Relaxed surfaces of SrMgB2O5 (P21/c)

Miller indices refer to the conventional cell with roughly a = 12.7 Å, b = 11.4 Å, c = 5.5 Å, beta = 102.2°. A slab's termination, or an adsorbate's site, needn't be the most stable one. Unless it was free, the lattice is the bulk crystal's, which may come from another functional.

A (010) slab (16 B, 8 Mg, 40 O and 8 Sr atoms), relaxed in r2SCAN:
72
Lattice="5.5338 0 0 2.486 12.4074 0 0 0 25.5722" pbc="T T F"
O 5.132 9.424 7.836
O 5.701 3.394 7.873
O 2.145 1.189 8.216
O 4.401 5.364 8.24
O 3.12 7.368 8.305
Sr 6.053 7.232 8.376
Sr 4.948 1.107 8.498
B 4.685 3.999 8.505
B 3.158 6.02 8.468
O 5.856 11.59 8.525
B 4.596 12.264 8.477
B 5.975 10.184 8.557
Mg 1.932 3.168 8.734
Mg 3.362 9.378 8.729
O 2.08 5.271 8.829
O 3.472 11.547 8.777
O 3.887 3.3 9.395
O 6.949 9.614 9.362
O 1.138 2.825 10.591
O 4.086 9.171 10.607
O 5.907 7.116 10.856
O 4.534 0.901 10.979
B 3.445 0.178 11.339
B 4.847 6.411 11.315
Mg 6.018 9.175 11.333
Sr 3.013 11.328 11.306
O 2.173 0.805 11.352
B 2.04 2.2 11.408
Mg 4.751 2.972 11.354
Sr 1.957 5.154 11.372
B 3.35 8.416 11.477
O 4.88 5.081 11.614
O 3.604 7.039 11.593
O 5.957 11.272 11.708
O 2.36 8.97 12.23
O 2.849 2.903 12.25
O 5.616 2.903 13.322
O 5.127 8.97 13.342
O 3.19 11.272 13.864
O 2.113 5.081 13.958
O 6.371 7.039 13.979
B 6.117 8.416 14.095
B 0.678 0.178 14.234
O 4.939 0.805 14.22
B 4.807 2.2 14.164
Mg 1.984 2.972 14.218
Sr 4.724 5.154 14.201
Mg 3.251 9.175 14.24
B 2.08 6.411 14.258
Sr 5.78 11.328 14.266
O 1.767 0.901 14.593
O 3.14 7.116 14.716
O 3.904 2.825 14.982
O 6.853 9.171 14.965
O 1.121 3.3 16.177
O 4.182 9.614 16.21
O 4.847 5.271 16.743
Mg 4.699 3.168 16.838
Mg 6.129 9.378 16.844
O 6.239 11.547 16.796
B 3.208 10.184 17.016
O 3.089 11.59 17.047
Sr 2.181 1.107 17.074
B 1.918 3.999 17.067
B 5.925 6.02 17.104
B 7.363 12.264 17.095
Sr 3.286 7.232 17.196
O 1.634 5.364 17.332
O 5.887 7.368 17.267
O 4.912 1.189 17.356
O 2.934 3.394 17.699
O 2.365 9.424 17.736

A (010) slab (16 B, 8 Mg, 40 O and 8 Sr atoms), relaxed in r2SCAN:
72
Lattice="5.5338 0 0 2.486 12.4074 0 0 0 25.6798" pbc="T T F"
O 1.118 2.791 7.922
O 4.139 9.13 7.864
O 5.913 6.97 8.289
O 2.26 0.729 8.372
O 4.644 0.809 8.369
B 3.522 0.09 8.506
Sr 1.913 5.036 8.534
B 4.777 6.283 8.473
Sr 3.123 11.266 8.486
B 2.078 2.119 8.573
O 3.517 6.941 8.618
B 3.327 8.345 8.589
O 4.717 4.919 8.687
Mg 4.879 2.758 8.803
Mg 5.906 8.955 8.776
O 5.988 11.148 8.796
O 2.33 8.888 9.381
O 2.913 2.767 9.467
O 5.608 2.846 10.694
O 5.14 8.923 10.683
O 3.16 11.263 10.987
O 2.068 5.052 11.068
Mg 2.018 2.911 11.395
Sr 4.684 5.106 11.352
O 6.31 6.989 11.411
Mg 3.217 9.13 11.391
Sr 5.835 11.286 11.425
B 0.704 0.143 11.452
B 2.049 6.365 11.459
B 6.097 8.374 11.491
B 4.818 2.164 11.579
O 1.832 0.842 11.717
O 4.981 0.775 11.675
O 3.14 7.072 11.827
O 6.861 9.146 12.314
O 3.893 2.804 12.356
O 4.126 9.604 13.324
O 1.159 3.261 13.366
O 4.88 5.336 13.853
O 3.039 11.632 14.005
O 6.188 11.566 13.963
B 3.201 10.243 14.1
B 1.922 4.033 14.189
B 5.971 6.042 14.221
B 7.316 12.264 14.228
Sr 2.185 1.121 14.255
Mg 4.803 3.277 14.289
O 1.71 5.419 14.268
Sr 3.336 7.301 14.328
Mg 6.002 9.497 14.285
O 5.951 7.355 14.611
O 4.86 1.144 14.693
O 2.88 3.484 14.997
O 2.412 9.562 14.986
O 5.107 9.641 16.213
O 5.69 3.519 16.299
O 2.031 1.259 16.884
Mg 2.114 3.452 16.904
Mg 3.141 9.65 16.877
O 3.302 7.489 16.992
B 4.693 4.063 17.091
O 4.503 5.467 17.062
Sr 6.106 7.372 17.146
B 5.941 10.289 17.107
Sr 4.897 1.141 17.193
B 3.243 6.125 17.207
B 4.498 12.318 17.174
O 3.376 11.599 17.311
O 5.76 11.679 17.308
O 2.107 5.438 17.39
O 3.881 3.278 17.816
O 6.902 9.616 17.758
